Relaxed structures from a DFT study of these cases:
- Ta in place of one Nb atom 0.7 Å below the Si-terminated NbSi2(10-12) surface
- Ta in place of one Nb atom 1.2 Å below the Si-terminated NbSi2(10-12) surface
- Ta in place of one Nb atom 3.3 Å below the Si-terminated NbSi2(10-12) surface
- Ta in place of one Nb atom 4.1 Å below the Si-terminated NbSi2(10-12) surface

They can include metastable forms, forms that only their symmetry keeps from distorting, and reference structures, such as a clean host or a free molecule. Many lattices were held, and may come from another functional. Learned potentials proposed many of the starting structures, and made any amorphous part.

A slab (23 Nb, 52 Si and 1 Ta atoms), relaxed in rev-vdW-DF2 with the first 24 atoms held:
76
Lattice="9.6135 0 0 0 10.6258 0 0 0 23.9" pbc="T T F"
Si 1.15 6.619 5.537
Si 5.957 6.619 5.537
Si 3.553 10.208 5.5
Si 8.36 10.208 5.5
Si 2.403 2.51 5.987
Si 7.21 2.51 5.987
Si 3.657 5.579 6.362
Si 8.464 5.579 6.362
Nb 1.202 9.098 6.381
Nb 6.008 9.098 6.381
Nb 0 1.47 6.812
Nb 4.807 1.47 6.812
Nb 1.202 4.468 7.243
Nb 6.008 4.468 7.243
Si 3.657 7.987 7.262
Si 8.464 7.987 7.262
Si 2.403 0.43 7.637
Si 7.21 0.43 7.637
Si 3.553 3.358 8.124
Si 8.36 3.358 8.124
Si 1.15 6.947 8.087
Si 5.957 6.947 8.087
Si 0 9.874 8.573
Si 4.807 9.874 8.573
Si 1.252 2.302 8.932
Si 6.059 2.303 8.931
Nb 3.593 5.831 8.974
Nb 8.4 5.831 8.975
Nb 2.391 8.823 9.413
Nb 7.197 8.824 9.413
Nb 3.597 1.198 9.837
Nb 8.404 1.198 9.837
Si 1.244 4.712 9.827
Si 6.051 4.712 9.828
Si 4.793 7.8 10.218
Si 9.6 7.799 10.219
Si 1.133 0.09 10.729
Si 5.94 0.091 10.728
Si 3.556 3.69 10.696
Si 8.364 3.69 10.698
Si 2.385 6.617 11.152
Si 7.191 6.615 11.155
Nb 1.202 2.579 11.552
Nb 6.011 2.58 11.551
Si 3.649 9.691 11.563
Si 8.456 9.691 11.562
Nb 0.003 5.606 11.973
Nb 4.808 5.602 11.977
Si 3.661 1.476 12.441
Si 8.468 1.478 12.442
Nb 1.174 8.566 12.41
Nb 5.981 8.567 12.41
Si 2.382 4.554 12.79
Si 7.197 4.555 12.8
Si 3.529 7.462 13.268
Si 8.332 7.456 13.273
Si 1.182 0.388 13.353
Si 5.988 0.388 13.353
Si 4.804 3.333 13.784
Si 9.611 3.34 13.797
Nb 3.575 9.919 14.144
Nb 8.382 9.921 14.141
Si 1.177 6.477 14.308
Si 5.987 6.472 14.307
Nb 7.206 2.347 14.518
Nb 2.403 2.354 14.513
Ta 3.6 5.299 14.929
Nb 8.407 5.302 14.947
Si 1.198 8.944 15.041
Si 6.004 8.941 15.039
Si 0.047 1.334 15.306
Si 4.852 1.328 15.308
Si 1.18 4.405 15.701
Si 5.959 4.388 15.7
Si 3.859 7.73 15.672
Si 8.677 7.737 15.673

A slab (23 Nb, 52 Si and 1 Ta atoms), relaxed in rev-vdW-DF2 with the first 24 atoms held:
76
Lattice="9.6135 0 0 0 10.6258 0 0 0 23.9" pbc="T T F"
Si 1.15 6.619 5.537
Si 5.957 6.619 5.537
Si 3.553 10.208 5.5
Si 8.36 10.208 5.5
Si 2.403 2.51 5.987
Si 7.21 2.51 5.987
Si 3.657 5.579 6.362
Si 8.464 5.579 6.362
Nb 1.202 9.098 6.381
Nb 6.008 9.098 6.381
Nb 0 1.47 6.812
Nb 4.807 1.47 6.812
Nb 1.202 4.468 7.243
Nb 6.008 4.468 7.243
Si 3.657 7.987 7.262
Si 8.464 7.987 7.262
Si 2.403 0.43 7.637
Si 7.21 0.43 7.637
Si 3.553 3.358 8.124
Si 8.36 3.358 8.124
Si 1.15 6.947 8.087
Si 5.957 6.947 8.087
Si 0 9.874 8.573
Si 4.807 9.874 8.573
Si 1.252 2.304 8.931
Si 6.058 2.304 8.931
Nb 3.594 5.831 8.976
Nb 8.401 5.831 8.976
Nb 2.39 8.823 9.413
Nb 7.197 8.823 9.413
Nb 3.598 1.198 9.834
Nb 8.403 1.197 9.836
Si 1.245 4.714 9.828
Si 6.051 4.713 9.828
Si 4.794 7.798 10.22
Si 9.6 7.798 10.221
Si 1.133 0.091 10.726
Si 5.941 0.089 10.727
Si 3.557 3.69 10.696
Si 8.364 3.688 10.698
Si 2.384 6.617 11.154
Si 7.191 6.615 11.156
Nb 1.206 2.58 11.555
Nb 6.012 2.578 11.551
Si 3.648 9.688 11.561
Si 8.454 9.689 11.562
Nb 0.001 5.603 11.973
Nb 4.809 5.604 11.973
Si 3.67 1.471 12.433
Si 8.466 1.474 12.44
Nb 1.175 8.567 12.412
Nb 5.98 8.567 12.413
Si 2.388 4.559 12.796
Si 7.195 4.552 12.801
Si 1.174 0.386 13.345
Si 3.524 7.454 13.278
Si 8.33 7.453 13.281
Si 5.983 0.389 13.356
Si 4.804 3.337 13.789
Si 9.604 3.337 13.791
Nb 3.569 9.924 14.139
Nb 8.382 9.922 14.141
Si 1.179 6.467 14.304
Si 5.986 6.474 14.304
Ta 2.401 2.349 14.497
Nb 7.206 2.34 14.517
Nb 3.6 5.298 14.942
Nb 8.409 5.3 14.946
Si 1.203 8.955 15.045
Si 6.011 8.958 15.046
Si 0.065 1.324 15.314
Si 4.837 1.339 15.31
Si 1.173 4.384 15.696
Si 5.979 4.395 15.691
Si 3.897 7.735 15.673
Si 8.71 7.731 15.676

A slab (23 Nb, 52 Si and 1 Ta atoms), relaxed in rev-vdW-DF2 with the first 24 atoms held:
76
Lattice="9.6135 0 0 0 10.6258 0 0 0 23.9" pbc="T T F"
Si 1.15 6.619 5.537
Si 5.957 6.619 5.537
Si 3.553 10.208 5.5
Si 8.36 10.208 5.5
Si 2.403 2.51 5.987
Si 7.21 2.51 5.987
Si 3.657 5.579 6.362
Si 8.464 5.579 6.362
Nb 1.202 9.098 6.381
Nb 6.008 9.098 6.381
Nb 0 1.47 6.812
Nb 4.807 1.47 6.812
Nb 1.202 4.468 7.243
Nb 6.008 4.468 7.243
Si 3.657 7.987 7.262
Si 8.464 7.987 7.262
Si 2.403 0.43 7.637
Si 7.21 0.43 7.637
Si 3.553 3.358 8.124
Si 8.36 3.358 8.124
Si 1.15 6.947 8.087
Si 5.957 6.947 8.087
Si 0 9.874 8.573
Si 4.807 9.874 8.573
Si 1.252 2.303 8.931
Si 6.059 2.303 8.932
Nb 3.594 5.831 8.975
Nb 8.401 5.831 8.976
Nb 2.389 8.823 9.417
Nb 7.197 8.824 9.412
Nb 3.597 1.198 9.837
Nb 8.405 1.197 9.838
Si 1.245 4.713 9.828
Si 6.052 4.712 9.828
Si 4.794 7.798 10.218
Si 9.596 7.799 10.216
Si 1.133 0.091 10.727
Si 5.941 0.092 10.727
Si 3.557 3.689 10.698
Si 8.364 3.691 10.699
Si 2.389 6.613 11.155
Si 7.19 6.615 11.155
Nb 1.203 2.581 11.552
Nb 6.011 2.581 11.553
Si 3.651 9.69 11.557
Si 8.454 9.69 11.56
Nb 0.005 5.612 11.973
Nb 4.81 5.604 11.972
Si 3.663 1.476 12.44
Si 8.468 1.475 12.442
Ta 1.174 8.565 12.413
Nb 5.98 8.566 12.411
Si 2.387 4.553 12.801
Si 7.195 4.556 12.801
Si 3.527 7.453 13.274
Si 8.331 7.454 13.277
Si 1.178 0.39 13.351
Si 5.986 0.387 13.35
Si 4.799 3.339 13.79
Si 9.606 3.338 13.791
Nb 3.569 9.919 14.132
Nb 8.383 9.918 14.135
Si 1.177 6.473 14.311
Si 5.984 6.474 14.307
Nb 2.399 2.342 14.513
Nb 7.206 2.343 14.514
Nb 3.6 5.304 14.943
Nb 8.408 5.301 14.945
Si 1.203 8.935 15.046
Si 6.007 8.952 15.04
Si 0.043 1.332 15.307
Si 4.849 1.331 15.304
Si 1.168 4.389 15.694
Si 5.973 4.391 15.694
Si 3.875 7.74 15.673
Si 8.683 7.736 15.675

A slab (23 Nb, 52 Si and 1 Ta atoms), relaxed in rev-vdW-DF2 with the first 24 atoms held:
76
Lattice="9.6135 0 0 0 10.6258 0 0 0 23.9" pbc="T T F"
Si 1.15 6.619 5.537
Si 5.957 6.619 5.537
Si 3.553 10.208 5.5
Si 8.36 10.208 5.5
Si 2.403 2.51 5.987
Si 7.21 2.51 5.987
Si 3.657 5.579 6.362
Si 8.464 5.579 6.362
Nb 1.202 9.098 6.381
Nb 6.008 9.098 6.381
Nb 0 1.47 6.812
Nb 4.807 1.47 6.812
Nb 1.202 4.468 7.243
Nb 6.008 4.468 7.243
Si 3.657 7.987 7.262
Si 8.464 7.987 7.262
Si 2.403 0.43 7.637
Si 7.21 0.43 7.637
Si 3.553 3.358 8.124
Si 8.36 3.358 8.124
Si 1.15 6.947 8.087
Si 5.957 6.947 8.087
Si 0 9.874 8.573
Si 4.807 9.874 8.573
Si 1.25 2.306 8.929
Si 6.058 2.304 8.931
Nb 3.593 5.83 8.976
Nb 8.401 5.83 8.976
Nb 2.391 8.823 9.412
Nb 7.197 8.823 9.412
Nb 3.595 1.199 9.838
Nb 8.407 1.2 9.837
Si 1.246 4.713 9.828
Si 6.052 4.714 9.827
Si 4.794 7.797 10.22
Si 9.6 7.798 10.22
Si 1.134 0.088 10.726
Si 5.941 0.091 10.725
Si 3.557 3.689 10.698
Si 8.362 3.69 10.697
Si 2.384 6.616 11.155
Si 7.191 6.615 11.155
Ta 1.205 2.58 11.553
Nb 6.012 2.58 11.552
Si 3.65 9.688 11.56
Si 8.455 9.689 11.559
Nb 0.003 5.6 11.971
Nb 4.809 5.604 11.972
Si 3.667 1.472 12.44
Si 8.471 1.474 12.441
Nb 1.175 8.567 12.411
Nb 5.983 8.567 12.41
Si 2.392 4.556 12.8
Si 7.194 4.553 12.801
Si 1.18 0.389 13.346
Si 5.988 0.389 13.346
Si 3.525 7.454 13.278
Si 8.333 7.453 13.277
Si 4.802 3.338 13.792
Si 9.606 3.337 13.793
Nb 3.573 9.922 14.136
Nb 8.382 9.922 14.135
Si 1.181 6.474 14.3
Si 5.988 6.475 14.302
Nb 2.399 2.344 14.504
Nb 7.208 2.341 14.513
Nb 3.604 5.304 14.942
Nb 8.411 5.304 14.942
Si 1.208 8.961 15.045
Si 6.015 8.964 15.043
Si 0.049 1.323 15.306
Si 4.854 1.324 15.304
Si 1.176 4.397 15.689
Si 5.981 4.396 15.69
Si 3.909 7.737 15.672
Si 8.719 7.736 15.672
